Relaxed point defects in La2MgO4 (Cmce)

Each is one defect in a periodic cell, named by the atoms that it adds and removes. Nearby atoms may have rearranged, and its site needn't be the most stable one. Unless it was free, the lattice is the bulk crystal's, which may come from another functional.

La in place of one Mg atom (La25Mg11O48, charge +1), loosely relaxed in r2SCAN:
84
Lattice="0 0 -11.1994 8.2654 6.2348 -5.5997 8.2654 -6.2348 -5.5997" pbc="T T T"
O 14.995 -0.891 -20.879
Mg 13.744 -0.156 -19.562
O 13.391 -2.335 -19.083
O 15.183 -0.002 -18.228
O 12.404 0.116 -18.158
O 10.79 -2.242 -17.004
La 13.78 -1.721 -16.808
Mg 11.02 -0.031 -16.787
La 8.317 1.678 -16.77
La 13.743 1.718 -16.811
O 11.171 2.16 -16.569
O 7.904 -3.94 -16.168
O 12.395 -0.331 -15.38
O 6.897 -0.229 -15.404
O 9.631 -0.01 -15.406
O 15.154 -0.033 -15.416
O 13.445 2.298 -14.491
O 8.084 2.231 -14.295
O 5.605 -4.102 -14.179
La 5.511 1.726 -14.098
La 11.085 1.742 -14.099
La 5.503 -1.7 -13.967
La 10.916 -1.668 -13.965
Mg 8.256 0.08 -14.005
Mg 13.783 0.053 -14.013
La 8.224 -4.45 -13.885
O 8.439 -2.144 -13.682
O 10.85 4.02 -13.687
La 8.364 4.471 -13.749
O 15.051 0.814 -12.743
O 6.895 0.134 -12.591
O 12.391 0.106 -12.608
O 4.174 0.235 -12.623
O 9.641 0.252 -12.603
O 5.485 -2.195 -11.582
O 11.019 -2.178 -11.515
La 2.923 -1.813 -11.357
La 13.437 -1.788 -11.275
La 8.287 -1.675 -11.281
O 8.224 4.005 -11.308
Mg 8.27 -6.218 -11.197
Mg 5.521 -0.006 -11.197
Mg 10.997 0.081 -11.195
O 8.238 -4.015 -11.114
La 8.246 1.661 -11.131
La 13.661 1.827 -11.06
La 2.912 1.719 -11.035
O 11.077 2.22 -10.87
O 5.477 2.189 -10.785
O 4.111 -0.257 -9.825
O 6.872 -0.179 -9.787
O 9.629 -0.192 -9.817
O 12.356 -0.108 -9.76
O 1.371 0.101 -9.661
O 10.971 -3.975 -8.896
O 8.32 2.135 -8.771
La 8.34 -4.456 -8.645
O 3.033 2.261 -8.562
La 8.312 4.383 -8.605
La 5.528 -1.706 -8.359
Mg 2.79 -0.042 -8.368
Mg 8.271 -0.029 -8.4
La 5.547 1.741 -8.381
La 11.041 1.673 -8.42
La 10.994 -1.75 -8.291
O 8.2 -2.198 -8.092
O 5.9 4.105 -7.995
O 4.185 0.06 -7.032
O 6.925 0.199 -6.98
O 9.663 0.179 -7.013
O 1.425 0.131 -6.94
O 8.795 3.845 -6.221
O 5.405 -2.183 -5.873
La 8.148 6.07 -5.676
La 8.258 -1.754 -5.618
La 2.825 -1.694 -5.616
Mg 5.534 -0.006 -5.608
La 2.793 1.703 -5.621
O 5.41 2.179 -5.4
O 1.393 -0.177 -4.206
O 4.155 -0.108 -4.218
Mg 2.796 0.098 -2.838
O 2.934 -2.191 -2.578
O 1.485 0.506 -1.471

Mg in place of one O atom (La24Mg13O47, charge +2), loosely relaxed in r2SCAN:
84
Lattice="0 0 -11.1994 8.2654 6.2348 -5.5997 8.2654 -6.2348 -5.5997" pbc="T T T"
O 15.158 0.009 -20.96
Mg 13.748 -0.02 -19.549
O 12.339 0.075 -18.141
O 15.104 0.075 -18.139
O 10.933 -2.24 -17.065
La 13.729 -1.66 -16.876
Mg 8.296 -6.044 -16.758
Mg 10.924 -0.117 -16.735
La 13.739 1.74 -16.747
La 8.251 1.755 -16.714
O 10.89 2.177 -16.492
O 8.396 -3.835 -16.361
O 6.947 -0.149 -15.494
Mg 9.647 -2.615 -15.406
O 15.149 -0.25 -15.374
O 12.336 -0.151 -15.302
O 10.892 -3.838 -14.447
O 8.382 2.174 -14.305
O 5.447 -3.993 -14.123
Mg 8.364 -0.122 -14.065
La 11.045 1.763 -14.083
Mg 13.821 0.107 -13.963
La 5.563 1.741 -14.049
La 8.295 4.509 -13.974
La 8.133 -4.586 -13.863
La 5.559 -1.663 -13.925
O 5.646 4.05 -13.81
O 8.361 -2.243 -13.74
La 11.352 -1.631 -13.521
O 4.191 0.075 -12.67
O 6.953 0.068 -12.655
O 9.751 0.17 -12.634
O 15.207 0.361 -12.578
O 12.495 0.203 -12.477
O 8.444 4.031 -11.559
O 5.383 -2.189 -11.392
Mg 5.539 -0.03 -11.253
La 2.897 1.648 -11.345
O 10.931 -2.198 -11.226
La 2.72 -1.719 -11.226
La 8.323 -1.693 -11.203
La 8.253 1.738 -11.218
Mg 8.26 6.164 -11.19
La 13.904 -1.693 -11.092
Mg 11.051 0.181 -11.119
La 13.748 1.756 -11.068
O 5.562 2.241 -11.084
O 8.122 -4.026 -10.996
O 11.179 2.271 -10.877
O 6.884 -0.131 -9.863
O 1.372 -0.202 -9.795
O 4.123 0 -9.848
O 9.643 0.052 -9.803
O 12.397 -0.133 -9.733
O 5.485 -4.017 -8.779
O 8.105 2.273 -8.731
La 8.273 -4.547 -8.558
O 11.146 -4.027 -8.598
La 5.376 -1.693 -8.506
Mg 8.238 0.185 -8.484
La 5.534 1.757 -8.539
O 8.36 -2.194 -8.375
La 10.969 -1.691 -8.399
Mg 2.725 0.19 -8.444
La 11.041 1.74 -8.387
La 8.255 4.534 -8.28
O 2.872 -2.16 -8.172
O 10.846 4.028 -8.044
O 5.507 4.057 -7.959
O 6.798 0.216 -7.12
O 1.359 0.218 -7.012
O 9.544 0.171 -6.973
O 4.088 0.349 -7.031
La 7.938 -1.625 -6.084
O 5.523 -2.177 -6.042
O 8.146 4.069 -5.83
La 2.759 -1.703 -5.729
Mg 5.468 0.104 -5.639
La 2.766 1.69 -5.442
O 5.508 2.216 -5.219
O 4.135 -0.253 -4.232
O 1.378 -0.048 -4.2
Mg 2.762 -0.082 -2.81
O 1.402 0.203 -1.384

Mg in place of one O atom (La24Mg13O47, charge +4), loosely relaxed in r2SCAN:
84
Lattice="0 0 -11.1994 8.2654 6.2348 -5.5997 8.2654 -6.2348 -5.5997" pbc="T T T"
O 15.136 -0.044 -20.994
Mg 13.772 0.047 -19.531
O 15.185 0.042 -18.212
O 12.457 0.043 -17.982
O 10.526 -2.197 -17.252
La 13.897 -1.717 -16.993
Mg 10.865 -0.08 -16.895
La 13.864 1.765 -16.856
Mg 8.264 -6.079 -16.773
La 8.274 1.742 -16.762
O 10.817 2.14 -16.522
O 8.344 -3.782 -16.219
O 8.203 -0.525 -15.758
Mg 9.641 -2.195 -15.401
O 15.016 -0.168 -15.41
O 11.081 -0.526 -15.044
O 10.934 -3.783 -14.582
O 13.448 2.096 -14.514
O 8.478 2.141 -14.274
O 5.565 -4.002 -13.989
La 11.015 1.739 -14.037
La 8.347 4.545 -13.984
La 8.271 -4.505 -13.917
Mg 8.423 -0.079 -13.906
Mg 13.833 0.127 -13.859
La 5.42 1.764 -13.946
O 5.494 4.089 -13.875
La 5.392 -1.716 -13.815
O 8.759 -2.195 -13.549
La 11.382 -1.849 -13.26
O 6.831 0.045 -12.818
O 4.102 0.04 -12.588
O 15.213 0.608 -12.58
O 9.73 0.198 -12.514
O 12.499 0.172 -12.44
O 8.204 4.038 -11.553
O 5.529 -2.145 -11.326
Mg 5.515 0.049 -11.269
La 2.745 1.728 -11.286
La 2.675 -1.692 -11.218
La 8.311 1.744 -11.224
O 5.452 2.235 -11.21
Mg 8.261 6.141 -11.214
La 8.319 -1.693 -11.136
Mg 11.061 0.238 -11.087
O 8.22 -4.102 -11.038
O 11.054 -2.239 -10.959
La 13.948 -1.762 -10.967
La 13.752 1.755 -10.998
O 11.052 2.314 -10.896
O 6.904 0.059 -9.935
O 1.378 -0.135 -9.801
O 4.152 -0.042 -9.807
O 9.646 0.005 -9.799
O 12.384 0.06 -9.666
O 8.232 2.313 -8.708
La 8.351 -4.593 -8.611
O 11.07 -4.106 -8.565
O 8.235 -2.24 -8.647
La 5.342 -1.764 -8.634
La 5.535 1.753 -8.605
La 10.974 -1.697 -8.464
Mg 8.228 0.239 -8.516
Mg 2.758 0.156 -8.428
La 10.978 1.748 -8.377
La 8.195 4.519 -8.278
O 2.894 -2.095 -8.159
O 11.083 4.037 -8.049
O 5.619 4.108 -7.936
O 6.789 0.173 -7.164
O 9.559 0.202 -7.087
O 1.405 0.134 -6.999
O 4.074 0.611 -7.02
La 7.907 -1.847 -6.347
O 5.401 -2.129 -6.07
O 8.128 4.141 -5.843
La 2.828 -1.714 -5.724
Mg 5.456 0.129 -5.743
La 2.668 1.643 -5.393
O 5.841 2.098 -5.088
O 1.379 -0.17 -4.202
O 4.271 -0.167 -4.195
Mg 2.761 -0.096 -2.788
O 1.351 0.135 -1.405

Mg in place of one O atom (La24Mg13O47, charge -2), loosely relaxed in r2SCAN:
84
Lattice="0 0 -11.1994 8.2654 6.2348 -5.5997 8.2654 -6.2348 -5.5997" pbc="T T T"
O 15.139 -0.55 -20.96
Mg 13.771 -0.085 -19.6
O 15.141 0.044 -18.191
O 12.386 0.145 -18.199
O 11.087 -2.144 -16.949
La 13.701 -1.691 -16.81
Mg 11.031 0.029 -16.791
La 13.748 1.743 -16.824
La 8.258 1.703 -16.717
Mg 8.265 5.63 -16.702
O 11.061 2.204 -16.571
O 6.883 -0.101 -15.403
O 9.641 -0.101 -15.402
O 12.405 -0.105 -15.374
O 15.156 -0.037 -15.4
O 8.265 2.218 -14.268
O 5.485 -4.042 -14.112
O 11.03 -4.041 -14.105
La 5.435 1.731 -14.053
La 11.086 1.734 -14.054
La 5.574 -1.715 -13.988
La 10.948 -1.712 -13.99
Mg 8.261 0.05 -13.992
Mg 13.823 0.062 -13.966
La 8.266 -4.434 -13.813
La 8.263 4.489 -13.8
O 8.257 -2.134 -13.717
O 5.346 3.988 -13.638
O 11.185 3.989 -13.64
O 4.116 0.107 -12.6
O 12.404 0.105 -12.604
O 6.869 0.189 -12.606
O 9.652 0.182 -12.605
O 15.204 0.256 -12.43
O 5.5 -2.168 -11.394
O 11.024 -2.163 -11.388
La 2.87 -1.725 -11.295
La 13.652 -1.722 -11.297
O 8.251 4.035 -11.287
O 8.269 -4.006 -11.212
La 8.267 -1.657 -11.217
Mg 5.506 0.019 -11.206
Mg 11.018 0.023 -11.207
Mg 8.261 6.163 -11.205
La 8.258 1.714 -11.129
La 2.887 1.799 -11.134
La 13.63 1.806 -11.14
O 5.428 2.228 -10.928
O 11.095 2.231 -10.933
O 1.389 -0.542 -9.759
O 4.132 -0.109 -9.792
O 12.396 -0.108 -9.796
O 6.86 -0.001 -9.817
O 9.666 0.015 -9.817
La 8.269 -4.395 -8.809
O 5.45 -4.027 -8.669
O 11.055 -4.024 -8.666
O 8.251 2.197 -8.7
O 8.283 -2.065 -8.601
La 8.258 4.48 -8.457
La 5.529 -1.748 -8.357
La 10.997 -1.744 -8.361
Mg 2.755 -0.089 -8.397
Mg 8.263 0.061 -8.45
La 5.487 1.725 -8.44
La 11.041 1.724 -8.444
O 5.609 4.074 -8.202
O 10.927 4.073 -8.201
O 1.385 0.038 -6.988
O 4.139 0.149 -6.998
O 6.892 0.106 -7.005
O 9.631 0.122 -7.003
O 8.284 3.848 -6.139
Mg 8.251 -4.535 -6.041
O 5.421 -2.138 -5.734
La 8.262 -1.574 -5.749
La 2.828 -1.688 -5.609
Mg 5.493 0.03 -5.591
La 2.777 1.749 -5.631
O 5.485 2.207 -5.379
O 4.118 -0.089 -4.173
O 1.368 -0.049 -4.2
Mg 2.701 0.061 -2.765
O 1.313 0.273 -1.234

Mg in place of one O atom (La24Mg13O47, charge -4), loosely relaxed in r2SCAN:
84
Lattice="0 0 -11.1994 8.2654 6.2348 -5.5997 8.2654 -6.2348 -5.5997" pbc="T T T"
O 15.143 -0.368 -20.981
Mg 13.762 -0.064 -19.601
O 15.137 0.053 -18.173
O 12.383 0.189 -18.209
O 11.485 -2.121 -16.95
Mg 8.487 -4.149 -16.805
La 13.808 -1.692 -16.823
Mg 11.036 -0.044 -16.792
La 13.722 1.733 -16.767
La 8.359 1.696 -16.696
O 10.944 2.205 -16.598
O 9.627 -0.159 -15.404
O 6.844 -0.053 -15.379
O 15.151 -0.06 -15.389
O 12.394 -0.018 -15.378
O 8.26 2.232 -14.249
O 5.485 -4.045 -14.055
La 5.5 1.737 -14.053
La 10.909 -1.773 -14.04
La 5.514 -1.735 -14.004
Mg 8.254 -0.015 -13.978
Mg 13.778 -0.03 -13.986
La 11.06 1.711 -14.02
La 8.294 4.534 -13.862
La 8.148 -4.396 -13.768
O 5.45 4.015 -13.697
O 11.058 4.007 -13.722
O 8.252 -2.122 -13.571
O 12.378 0.025 -12.608
O 4.166 0.063 -12.617
O 6.887 0.167 -12.592
O 9.646 0.205 -12.606
O 15.144 0.027 -12.548
O 10.956 -2.196 -11.418
O 5.512 -2.184 -11.291
La 2.818 -1.704 -11.274
La 13.685 -1.698 -11.292
O 8.307 4.056 -11.344
Mg 5.539 -0.012 -11.204
Mg 11.002 -0.041 -11.208
La 3.052 1.825 -11.203
La 13.66 1.792 -11.218
O 8.235 -4.034 -11.102
La 8.24 -1.701 -11.142
La 8.288 1.723 -11.148
O 5.573 2.213 -10.994
O 11.027 2.218 -10.989
O 1.363 -0.384 -9.793
O 4.128 -0.11 -9.818
O 9.655 -0.071 -9.806
O 12.39 -0.14 -9.804
O 6.864 0.037 -9.794
O 8.402 2.214 -8.672
O 11.161 -4.041 -8.619
La 8.192 -4.426 -8.527
O 5.423 -4.047 -8.545
O 8.089 -2.074 -8.511
La 5.471 1.727 -8.451
La 11.051 1.721 -8.467
O 2.961 2.186 -8.511
La 5.467 -1.759 -8.391
Mg 2.736 0.031 -8.421
Mg 8.262 0.087 -8.437
La 8.29 4.514 -8.413
La 10.981 -1.771 -8.262
O 5.581 4.036 -8.279
O 11.019 4.047 -8.233
O 9.642 0.019 -7.008
O 1.371 0.123 -6.999
O 4.12 0.115 -7.011
O 6.876 0.271 -6.998
O 8.248 3.883 -6.004
O 5.376 -2.102 -5.773
La 8.002 -1.578 -5.837
La 2.807 -1.704 -5.644
Mg 0.007 0.003 -5.576
Mg 5.459 0.101 -5.596
La 2.757 1.743 -5.554
Mg 8.239 5.785 -5.581
O 5.376 2.23 -5.362
O 1.374 -0.054 -4.182
O 4.109 -0.095 -4.189
Mg 2.733 0.039 -2.776
O 1.361 0.108 -1.313

Mg in place of one O atom (La24Mg13O47, charge +3, atomic moments summing to 0.4 μB), relaxed in r2SCAN:
84
Lattice="0 0 -11.1994 8.2654 6.2348 -5.5997 8.2654 -6.2348 -5.5997" pbc="T T T"
O 15.16 -0.019 -20.947
Mg 13.743 -0.051 -19.547
O 12.34 0.024 -18.143
O 15.098 0.058 -18.132
O 10.693 -2.196 -17.021
La 13.769 -1.652 -16.867
Mg 8.297 -6.024 -16.751
Mg 10.944 -0.075 -16.773
La 13.729 1.762 -16.753
La 8.212 1.785 -16.747
O 10.906 2.155 -16.476
O 8.28 -3.867 -16.312
O 7.017 -0.196 -15.515
Mg 9.646 -2.779 -15.402
O 15.133 -0.242 -15.375
O 12.268 -0.193 -15.286
O 11.009 -3.867 -14.491
O 8.374 2.155 -14.322
O 5.482 -3.996 -14.08
La 11.075 1.789 -14.052
Mg 8.343 -0.078 -14.029
Mg 13.796 0.08 -13.96
La 5.561 1.761 -14.047
La 8.313 4.518 -13.988
La 5.514 -1.653 -13.935
La 8.083 -4.585 -13.823
O 8.6 -2.197 -13.781
O 5.639 4.047 -13.803
La 11.326 -1.647 -13.521
O 6.948 0.018 -12.657
O 4.192 0.061 -12.671
O 9.758 0.197 -12.652
O 15.199 0.352 -12.581
O 12.487 0.195 -12.475
O 8.431 4.04 -11.552
O 5.381 -2.189 -11.399
La 2.941 1.651 -11.381
Mg 5.544 -0.054 -11.254
O 10.956 -2.198 -11.22
La 2.709 -1.717 -11.213
La 8.325 -1.685 -11.183
La 8.248 1.75 -11.206
Mg 8.261 6.164 -11.188
La 13.899 -1.681 -11.096
Mg 11.052 0.199 -11.124
La 13.771 1.76 -11.068
O 5.54 2.239 -11.121
O 8.071 -4.011 -11.027
O 11.163 2.282 -10.866
O 6.895 -0.108 -9.871
O 4.125 -0.018 -9.858
O 1.377 -0.206 -9.8
O 9.643 0.035 -9.802
O 12.391 -0.107 -9.73
O 5.445 -4.027 -8.785
O 8.123 2.282 -8.738
La 8.239 -4.552 -8.561
La 5.383 -1.68 -8.505
Mg 2.724 0.209 -8.45
Mg 8.236 0.2 -8.479
La 5.514 1.76 -8.532
O 8.335 -2.197 -8.381
La 10.964 -1.686 -8.42
La 11.044 1.749 -8.398
La 8.254 4.538 -8.27
O 2.859 -2.151 -8.162
O 10.859 4.04 -8.05
O 5.498 4.056 -7.944
O 6.801 0.195 -7.126
O 1.35 0.246 -7.014
O 9.53 0.197 -6.951
O 4.089 0.349 -7.022
O 5.526 -2.179 -6.06
La 7.963 -1.646 -6.082
O 8.163 4.082 -5.841
La 2.764 -1.699 -5.734
Mg 5.491 0.078 -5.642
La 2.787 1.684 -5.442
O 5.573 2.208 -5.216
O 4.152 -0.242 -4.229
O 1.378 -0.015 -4.201
O 2.947 2.222 -2.975
Mg 2.76 -0.073 -2.813
O 1.408 0.242 -1.387

Mg in place of one O atom (La24Mg13O47, charge -1, atomic moments summing to 1.4 μB), relaxed in r2SCAN:
84
Lattice="0 0 -11.1994 8.2654 6.2348 -5.5997 8.2654 -6.2348 -5.5997" pbc="T T T"
O 15.113 -0.772 -20.965
Mg 13.777 -0.147 -19.605
O 13.489 -2.28 -19.154
O 15.169 0.058 -18.234
O 12.409 0.19 -18.198
O 11.169 -2.114 -16.936
La 13.707 -1.704 -16.786
La 8.342 -1.619 -16.836
Mg 11.051 0.043 -16.789
La 8.23 1.692 -16.75
La 13.744 1.732 -16.811
Mg 8.242 5.609 -16.701
O 11.159 2.215 -16.553
O 6.877 -0.169 -15.397
O 9.646 -0.053 -15.397
O 12.409 -0.118 -15.363
O 15.156 -0.005 -15.395
O 8.186 2.225 -14.325
O 5.475 -4.057 -14.215
O 11.132 -4.033 -14.121
La 5.478 1.727 -14.087
La 11.069 1.735 -14.08
La 5.515 -1.724 -13.995
La 10.963 -1.701 -13.998
Mg 8.248 0.067 -13.989
Mg 13.817 0.091 -13.961
La 8.309 -4.443 -13.881
La 8.339 4.482 -13.789
O 8.289 -2.135 -13.723
O 10.954 4.011 -13.671
O 12.38 0.148 -12.61
O 4.114 0.189 -12.598
O 6.866 0.226 -12.6
O 9.631 0.205 -12.604
O 15.186 0.184 -12.411
O 5.535 -2.176 -11.52
O 11.026 -2.164 -11.474
La 2.835 -1.724 -11.329
La 13.589 -1.711 -11.323
O 8.222 4.04 -11.309
O 8.291 -4.009 -11.173
La 8.266 -1.651 -11.244
Mg 5.501 0.005 -11.205
Mg 10.992 0.03 -11.207
Mg 8.255 6.201 -11.208
La 8.249 1.711 -11.094
La 2.914 1.781 -11.05
La 13.564 1.812 -11.113
O 11.022 2.233 -10.896
O 5.444 2.222 -10.838
O 4.117 -0.225 -9.803
O 6.859 -0.052 -9.812
O 12.382 -0.135 -9.795
O 9.651 -0.005 -9.81
O 1.303 -0.173 -9.746
La 8.31 -4.388 -8.771
O 10.98 -4.004 -8.788
O 5.396 -3.995 -8.703
O 8.191 2.201 -8.657
O 8.282 -2.106 -8.609
Mg 2.757 -0.064 -8.395
Mg 8.267 0.01 -8.434
La 5.534 1.729 -8.423
La 11.052 1.703 -8.439
La 8.249 4.515 -8.439
La 10.987 -1.757 -8.296
La 5.557 -1.72 -8.315
O 5.641 4.083 -8.176
O 11.076 4.071 -8.189
O 6.908 0.019 -6.992
O 1.412 0.095 -6.954
O 4.157 0.138 -7.02
O 9.643 0.125 -6.994
O 8.614 3.851 -6.113
Mg 8.254 -4.552 -6.011
O 5.227 -2.14 -5.738
La 2.795 -1.685 -5.588
Mg 5.498 -0.015 -5.597
La 2.781 1.726 -5.637
O 5.577 2.203 -5.438
O 1.356 -0.117 -4.183
O 4.121 -0.015 -4.185
Mg 2.711 0.108 -2.773
O 1.302 0.277 -1.281

Mg in place of one O atom (La24Mg13O47, charge -3, atomic moments summing to 0.4 μB), loosely relaxed in r2SCAN:
84
Lattice="0 0 -11.1994 8.2654 6.2348 -5.5997 8.2654 -6.2348 -5.5997" pbc="T T T"
O 15.154 -0.45 -20.938
Mg 13.763 -0.085 -19.583
O 15.129 0.045 -18.163
O 12.379 0.167 -18.194
O 11.284 -2.107 -16.876
La 13.729 -1.686 -16.782
Mg 11.031 0.012 -16.781
La 13.745 1.748 -16.822
La 8.289 1.681 -16.723
Mg 8.265 5.65 -16.701
O 10.966 2.216 -16.604
O 6.868 -0.066 -15.38
O 9.647 -0.112 -15.386
O 12.41 -0.023 -15.365
O 15.168 -0.049 -15.38
O 8.262 2.223 -14.262
O 5.486 -4.044 -14.073
O 11.096 -4.046 -14.135
La 5.456 1.737 -14.052
La 5.549 -1.721 -14.001
La 10.966 -1.724 -13.998
Mg 8.267 0.048 -13.982
Mg 13.822 0.075 -13.958
La 11.083 1.733 -14.042
La 8.209 -4.411 -13.845
La 8.254 4.494 -13.788
O 8.285 -2.122 -13.719
O 5.386 4.002 -13.64
O 11.178 3.987 -13.617
O 4.144 0.112 -12.603
O 12.414 0.104 -12.589
O 6.889 0.169 -12.589
O 9.661 0.198 -12.598
O 15.218 0.257 -12.449
O 5.515 -2.159 -11.357
O 11.014 -2.173 -11.434
La 2.899 -1.706 -11.296
La 13.685 -1.718 -11.294
O 8.288 4.051 -11.279
O 8.25 -4.003 -11.194
La 8.247 -1.656 -11.221
Mg 5.523 0.039 -11.198
Mg 11.022 -0.006 -11.197
Mg 8.27 6.206 -11.197
La 8.288 1.722 -11.107
La 2.932 1.84 -11.147
La 13.638 1.822 -11.126
O 5.501 2.235 -10.94
O 11.041 2.223 -10.924
O 1.397 -0.608 -9.759
O 4.135 -0.115 -9.793
O 12.397 -0.131 -9.786
O 9.662 -0.046 -9.809
O 6.866 0.055 -9.802
La 8.235 -4.375 -8.758
O 5.459 -4.016 -8.651
O 11.115 -4.022 -8.673
O 8.361 2.207 -8.662
O 8.157 -2.065 -8.623
Mg 2.749 -0.078 -8.4
Mg 8.262 0.043 -8.434
La 5.474 1.726 -8.443
La 11.027 1.726 -8.441
La 8.28 4.507 -8.43
La 10.984 -1.758 -8.297
La 5.538 -1.747 -8.338
O 5.58 4.079 -8.22
O 10.953 4.074 -8.219
O 9.633 0.036 -6.997
O 1.372 0.066 -7.002
O 4.131 0.16 -6.998
O 6.887 0.164 -6.994
O 8.084 3.85 -6.1
Mg 8.312 -4.488 -5.995
O 5.366 -2.104 -5.728
La 8.199 -1.633 -5.708
La 2.822 -1.698 -5.589
Mg 5.486 0.048 -5.587
La 2.78 1.746 -5.608
O 5.416 2.217 -5.365
O 4.12 -0.087 -4.17
O 1.373 -0.02 -4.192
Mg 2.716 0.074 -2.764
O 1.343 0.158 -1.239

Mg in place of one La atom (La23Mg13O48, charge -1), loosely relaxed in r2SCAN:
84
Lattice="0 0 -11.1994 8.2654 6.2348 -5.5997 8.2654 -6.2348 -5.5997" pbc="T T T"
O 15.097 -0.3 -21.054
O 13.418 2.207 -19.949
Mg 13.782 0.035 -19.612
O 15.218 0.454 -18.342
O 12.424 0.059 -18.167
O 10.9 -2.262 -17.072
La 13.831 -1.722 -16.841
Mg 11.015 -0.034 -16.785
La 8.265 1.669 -16.755
La 13.74 1.716 -16.764
Mg 8.263 -6.112 -16.741
La 8.264 -1.849 -16.742
O 11.084 2.185 -16.478
O 8.237 -4.095 -16.174
O 15.137 -0.095 -15.465
O 12.379 -0.291 -15.378
O 6.899 -0.194 -15.383
O 9.625 -0.175 -15.391
O 8.248 2.234 -14.326
Mg 8.277 -4.491 -13.986
La 5.549 -1.762 -13.963
La 10.957 -1.771 -13.96
Mg 13.778 -0.013 -14.01
Mg 8.264 0.132 -14.012
La 5.484 1.724 -14.034
La 11.054 1.715 -14.037
La 8.263 4.598 -13.952
O 8.306 -2.462 -13.663
O 5.584 4.016 -13.612
O 10.938 4.014 -13.619
O 4.133 0.092 -12.601
O 6.898 0.14 -12.611
O 9.637 0.148 -12.615
O 12.404 0.097 -12.594
O 15.161 0.245 -12.601
O 5.563 -2.243 -11.562
O 10.988 -2.242 -11.555
O 8.269 4.081 -11.514
La 8.267 -1.765 -11.353
Mg 8.265 -6.041 -11.273
La 2.706 -1.736 -11.286
La 13.81 -1.738 -11.292
Mg 5.522 -0.085 -11.208
Mg 11.01 -0.079 -11.208
La 8.269 1.705 -11.151
La 2.804 1.679 -11.105
La 13.742 1.684 -11.098
O 5.531 2.186 -10.936
O 10.987 2.191 -10.932
O 8.254 -3.974 -10.739
O 1.423 -0.273 -9.843
O 4.149 -0.27 -9.799
O 12.376 -0.259 -9.793
O 6.892 -0.215 -9.795
O 9.634 -0.221 -9.801
O 3.111 2.202 -8.754
O 8.266 2.21 -8.794
O 5.359 -4.019 -8.709
O 11.171 -4.017 -8.706
La 8.263 -4.524 -8.452
La 5.541 1.709 -8.493
La 10.99 1.711 -8.493
Mg 8.267 -0.073 -8.381
Mg 2.752 0.037 -8.413
La 5.512 -1.715 -8.302
La 11.021 -1.715 -8.3
La 8.267 4.512 -8.347
O 5.707 4.025 -8.115
O 10.84 4.03 -8.112
O 8.266 -2.232 -7.963
O 1.329 0.446 -7.124
O 4.116 0.06 -6.974
O 6.878 0.211 -6.999
O 9.661 0.213 -7.005
O 8.289 3.964 -5.977
O 5.625 -2.26 -5.88
La 2.692 -1.721 -5.646
Mg 5.517 -0.038 -5.586
La 2.793 1.714 -5.558
O 5.447 2.181 -5.278
O 1.385 -0.091 -4.257
O 4.143 -0.282 -4.186
Mg 2.75 -0.007 -2.809
O 1.373 0.256 -1.395
